Relaxed surfaces of BiAgTi2O6 (Pmc21)

Miller indices refer to the conventional cell with roughly a = 7.8 Å, b = 5.5 Å, c = 5.6 Å. A slab's termination, or an adsorbate's site, needn't be the most stable one. Unless it was free, the lattice is the bulk crystal's, which may come from another functional.

A (210) slab (8 Ag, 8 Bi, 48 O and 16 Ti atoms), relaxed in r2SCAN+rVV10:
80
Lattice="5.4995 0 0 0 13.3192 0 0 0 27.2919" pbc="T T F"
O 0.361 3.222 6.828
O 5.277 9.381 6.832
Ag 3.935 10.857 7.21
Bi 0.444 5.186 7.744
O 2.697 12.287 7.94
Ti 0.11 2.206 8.295
O 2.426 5.15 8.416
O 1.661 7.758 8.414
Ti 0.072 8.659 8.37
O 4.359 7.282 8.719
O 4.191 1.23 8.872
O 1.567 1.465 8.998
O 5.438 3.788 9.356
Ti 2.805 13.241 9.358
Ti 2.798 6.782 9.569
Ag 2.721 10.118 9.589
O 0.085 9.875 9.804
Bi 2.969 3.466 9.973
O 1.168 12.483 10.311
O 3.89 12.131 10.544
O 1.054 6.05 10.554
O 3.771 5.443 10.707
O 2.901 8.165 10.979
Ti 0.13 11.219 11.099
Ag 5.425 7.948 11.297
Ti 0.05 4.807 11.375
O 2.616 1.047 11.539
Bi 0.407 1.177 11.456
O 1.481 3.497 11.616
O 4.248 3.15 11.884
O 1.538 10.469 12.165
O 4.247 10.243 12.37
Ti 2.847 9.038 12.614
Bi 3.146 12.352 12.707
O 5.375 12.689 12.689
Ag 2.687 5.809 12.828
Ti 2.89 2.425 13.001
O 5.494 5.475 13.087
O 1.138 8.081 13.323
O 1.067 1.618 13.598
O 3.817 7.737 13.694
O 3.888 1.274 13.968
O 2.744 3.88 14.205
Ti 0.14 6.93 14.291
Ag 5.437 3.546 14.464
O 2.625 9.985 14.603
Bi 0.397 10.323 14.585
Ti 0.097 0.317 14.678
O 1.497 12.432 14.922
O 4.288 12.205 15.127
O 1.498 6.205 15.408
O 4.23 5.858 15.676
Bi 3.157 8.178 15.836
O 5.366 8.308 15.753
Ti 2.8 4.548 15.917
Ag 2.675 1.407 15.995
Ti 2.879 11.455 16.193
O 0.151 1.19 16.313
O 1.021 3.912 16.585
O 3.804 3.305 16.738
O 1.14 10.544 16.748
O 3.918 10.191 16.981
Bi 0.22 5.89 17.319
O 2.835 12.8 17.488
Ti 0.048 2.573 17.723
Ag 5.471 12.557 17.702
O 2.688 5.567 17.936
Ti 0.055 9.433 17.934
O 4.316 7.89 18.294
O 1.442 8.125 18.42
O 1.609 2.073 18.573
Ti 2.822 0.696 18.921
O 4.411 1.597 18.878
O 5.176 4.205 18.876
Ti 2.859 7.149 18.997
O 5.447 10.387 19.352
Bi 3.193 4.169 19.548
Ag 1.186 11.817 20.082
O 3.111 6.133 20.464
O 2.528 13.293 20.46

A (210) slab (8 Ag, 8 Bi, 48 O and 16 Ti atoms), relaxed in r2SCAN+rVV10:
80
Lattice="5.4995 0 0 0 13.3192 0 0 0 27.7342" pbc="T T F"
O 3.499 11.899 7.18
O 3.296 5.595 7.712
Ag 0.172 12.097 7.907
Ag 2.878 0.918 8.115
O 5.372 7.875 8.198
O 0.442 0.847 8.449
Bi 3.25 7.638 8.352
O 1.296 10.227 8.566
Ti 2.927 11.169 8.631
O 1.073 3.52 8.687
Ti 2.767 4.171 8.675
O 3.932 2.845 9.017
O 4.034 9.884 9.371
Ti 0.199 2.053 9.64
Ti 0.294 9.03 9.551
O 2.816 12.559 9.804
Bi 0.29 5.661 10.087
O 1.581 7.717 10.185
O 2.589 5.085 10.282
O 4.144 7.3 10.405
O 1.604 1.584 10.919
O 4.405 1.236 11.067
O 5.405 3.846 11.349
Ti 2.99 0.039 11.42
O 0.342 9.898 11.443
Ag 2.879 10.049 11.452
Ti 2.817 6.764 11.7
Bi 3.19 3.239 11.763
O 1.219 12.528 12.08
O 0.999 6.073 12.165
O 3.994 12.038 12.292
O 3.812 5.599 12.65
Ti 0.186 11.164 12.728
Ag 0.005 8.052 12.928
O 2.902 8.183 12.876
Bi 0.512 1.167 12.997
O 2.745 1.053 13.248
Ti 0.134 4.601 13.206
O 1.63 3.574 13.577
O 4.35 3.246 13.776
O 1.601 10.481 13.958
O 4.38 10.153 14.157
Ti 2.884 9.125 14.528
O 5.495 12.674 14.486
Bi 3.262 12.56 14.738
Ag 2.755 5.675 14.807
O 0.153 5.544 14.858
Ti 2.936 2.563 15.007
O 1.062 8.128 15.085
O 1.244 1.689 15.442
O 3.748 7.654 15.569
O 3.969 1.198 15.654
Ti 0.067 6.963 16.035
Bi 0.44 10.488 15.971
Ti 0.24 0.369 16.314
Ag 0.129 3.678 16.282
O 3.092 3.829 16.291
O 2.655 9.881 16.386
O 1.656 12.49 16.667
O 4.354 12.143 16.815
O 1.394 6.426 17.33
O 4.331 6.01 17.549
O 5.338 8.642 17.452
Bi 3.039 8.065 17.648
O 0.066 1.168 17.93
Ti 2.949 11.673 18.094
Ti 3.044 4.697 18.184
O 1.284 3.843 18.363
O 1.183 10.882 18.718
O 3.823 10.207 19.047
Ti 0.177 2.557 19.103
Ti 0.018 9.556 19.059
O 4.045 3.5 19.168
O 3.192 12.88 19.285
Bi 0.501 6.089 19.382
O 2.622 5.852 19.536
Ag 0.128 12.809 19.62
Ag 2.922 1.63 19.827
O 0.546 8.132 20.022
O 0.749 1.828 20.554

A (010) slab (4 Ag, 4 Bi, 24 O and 8 Ti atoms), relaxed in r2SCAN+rVV10:
40
Lattice="5.4995 0 0 0 7.8066 0 0 0 25.1703" pbc="T T F"
O 4.514 1.889 7.653
O 4.514 5.917 7.653
Ag 0.178 3.903 8.058
O 2.587 3.903 8.167
Bi 0.314 0 8.503
O 2.636 0 8.599
Ti 3.075 2.12 8.617
Ti 3.075 5.687 8.617
O 1.115 2.005 9.606
O 1.115 5.802 9.606
O 3.855 2.21 10.258
O 3.855 5.596 10.258
O 5.29 0 10.663
Ti 0.143 2.059 11.127
Ti 0.143 5.748 11.127
Bi 3.043 0 11.312
Ag 2.648 3.903 11.31
O 0.219 3.903 11.535
O 1.435 1.451 12.427
O 1.435 6.356 12.427
O 4.185 1.451 12.743
O 4.185 6.356 12.743
O 2.968 3.903 13.636
Bi 0.293 0 13.859
Ag 5.398 3.903 13.86
Ti 2.893 2.059 14.044
Ti 2.893 5.748 14.044
O 2.54 0 14.507
O 1.106 2.21 14.912
O 1.106 5.596 14.912
O 3.865 2.005 15.564
O 3.865 5.802 15.564
O 5.386 0 16.571
Ti 0.325 2.12 16.553
Ti 0.325 5.687 16.553
Bi 3.064 0 16.667
O 5.337 3.903 17.003
Ag 2.928 3.903 17.112
O 1.764 1.889 17.518
O 1.764 5.917 17.518

A (011) slab (12 Ag, 12 Bi, 72 O and 24 Ti atoms), relaxed in r2SCAN+rVV10 with the first 44 atoms held:
120
Lattice="7.7044 0 0 0 15.6133 0 0 0 26.2489" pbc="T T F"
Bi 1.381 0 11.202
Bi 5.239 0 11.196
Bi 1.381 7.807 11.202
Bi 5.239 7.807 11.196
O 7.093 0 12.498
O 1.126 2.091 12.497
O 1.126 5.716 12.497
O 7.093 7.807 12.498
O 1.126 9.897 12.497
O 1.126 13.522 12.497
O 3.376 3.903 12.682
O 3.376 11.71 12.682
Ti 7.031 2.058 12.944
Ti 7.031 5.749 12.944
Ti 7.031 9.865 12.944
Ti 7.031 13.555 12.944
O 2.719 0 13.031
Ti 3.163 2.058 12.96
Ti 3.163 5.749 12.96
O 2.719 7.807 13.031
Ti 3.163 9.865 12.96
Ti 3.163 13.555 12.96
O 4.979 1.599 13.061
O 4.979 6.208 13.061
O 4.979 9.405 13.061
O 4.979 14.015 13.061
O 6.756 3.903 13.162
O 6.756 11.71 13.162
O 7.166 1.599 14.758
O 2.75 2.091 14.768
Ag 1.189 3.903 14.77
Ag 5.024 3.903 14.787
O 2.75 5.716 14.768
O 7.166 6.208 14.758
O 7.166 9.405 14.758
O 2.75 9.897 14.768
Ag 1.189 11.71 14.77
Ag 5.024 11.71 14.787
O 2.75 13.522 14.768
O 7.166 14.015 14.758
Bi 1.46 0 15.047
Bi 1.46 7.807 15.047
Bi 5.307 0 15.053
Bi 5.307 7.807 15.053
Bi 4.998 7.838 6.942
Bi 4.976 15.578 7.268
O 6.491 6.362 7.555
O 3.468 9.275 7.597
O 3.795 6.487 7.962
O 3.057 15.59 8.289
O 4.96 1.719 8.445
O 6.946 3.634 8.436
O 4.935 13.813 8.433
O 6.849 15.569 8.44
O 5.966 8.857 8.492
O 6.861 11.861 8.466
Ti 7.089 5.411 8.876
Ti 6.994 1.922 9.019
Ti 2.831 10.028 9.032
Ti 6.97 13.616 9.023
O 1.172 1.806 9.091
Ti 3.054 1.873 9.086
O 3.245 3.724 9.097
O 1.173 5.826 9.113
O 1.028 9.643 9.089
Ti 6.986 10.167 9.145
O 3.13 11.845 9.093
O 1.134 13.746 9.072
Ti 3.025 13.701 9.079
Ti 2.96 5.529 9.178
O 6.427 5.813 10.561
O 3.271 9.302 10.676
O 3.281 1.499 10.815
O 6.594 1.982 10.76
O 3.308 6.25 10.819
O 6.585 13.609 10.76
O 3.268 14.092 10.805
O 6.537 10.014 10.879
Ag 1.201 3.869 11.007
Ag 1.268 11.74 11.015
Ag 4.97 11.742 11.012
Ag 5.076 3.924 11.056
O 3.34 -0.001 16.243
O 5.035 2.1 16.221
O 5.036 5.703 16.224
O 3.34 7.807 16.243
O 5.035 9.904 16.223
O 5.035 13.514 16.221
O 7.285 3.903 16.429
O 7.286 11.71 16.434
O 1.235 1.58 16.842
O 1.233 6.227 16.843
O 1.236 9.388 16.842
O 1.235 14.032 16.843
Ti 3.272 1.992 16.947
Ti 7.114 2.074 16.902
Ti 7.114 5.734 16.909
Ti 3.274 5.814 16.946
Ti 3.273 9.799 16.946
Ti 7.115 9.878 16.895
Ti 7.115 13.542 16.9
Ti 3.273 13.62 16.946
O 6.45 0 17.001
O 6.451 7.801 17.004
O 2.965 3.902 17.245
O 2.966 11.71 17.243
Ag 1.018 3.902 18.54
Ag 1.015 11.705 18.536
O 3.844 1.465 18.555
O 6.747 2.229 18.615
Ag 5.097 3.903 18.559
O 6.752 5.572 18.621
O 3.845 6.342 18.554
O 3.841 9.275 18.558
O 6.741 10.028 18.61
Ag 5.101 11.709 18.557
O 6.744 13.389 18.614
O 3.843 14.145 18.556
Bi 5.4 7.814 18.932
Bi 5.401 15.611 18.931

A (001) slab (4 Ag, 4 Bi, 24 O and 8 Ti atoms), relaxed in r2SCAN+rVV10 with the first 16 atoms held:
40
Lattice="5.3958 0 0 0 7.8066 0 0 0 25.6989" pbc="T T F"
O 0.976 0 11.215
Ag 4.059 3.903 11.341
O 1.685 3.903 11.439
Ti 1.338 2.058 11.483
Ti 1.338 5.749 11.483
Bi 4.051 0 11.729
O 5.154 2.091 12.454
O 5.154 5.716 12.454
O 2.537 1.599 12.849
O 2.537 6.208 12.849
O 4.419 0 13.965
Ag 1.337 3.903 14.091
Ti 4.057 2.058 14.232
O 3.71 3.903 14.189
Ti 4.057 5.749 14.232
Bi 1.345 0 14.479
O 2.551 1.461 7.423
O 4.536 7.238 8.032
O 3.59 4.029 8.166
Ti 3.662 2.2 8.543
Ag 1.316 3.812 8.618
Bi 1.199 0.128 8.763
Ti 4.109 5.719 8.873
O 0.076 1.905 9.186
O 0.273 5.479 9.737
O 2.731 1.725 10.051
O 2.881 6.152 10.118
O 0.288 2.142 15.117
O 0.293 5.737 15.096
O 2.942 1.58 15.571
O 2.961 6.288 15.675
O 0.975 0.05 16.653
Ti 1.045 2.043 16.834
O 1.676 3.838 16.928
Ti 1.274 5.667 17.024
Bi 3.87 7.381 17.433
Ag 3.763 3.683 17.616
O 5.016 5.654 17.78
O 5.181 2.094 17.982
O 2.346 6.206 18.34
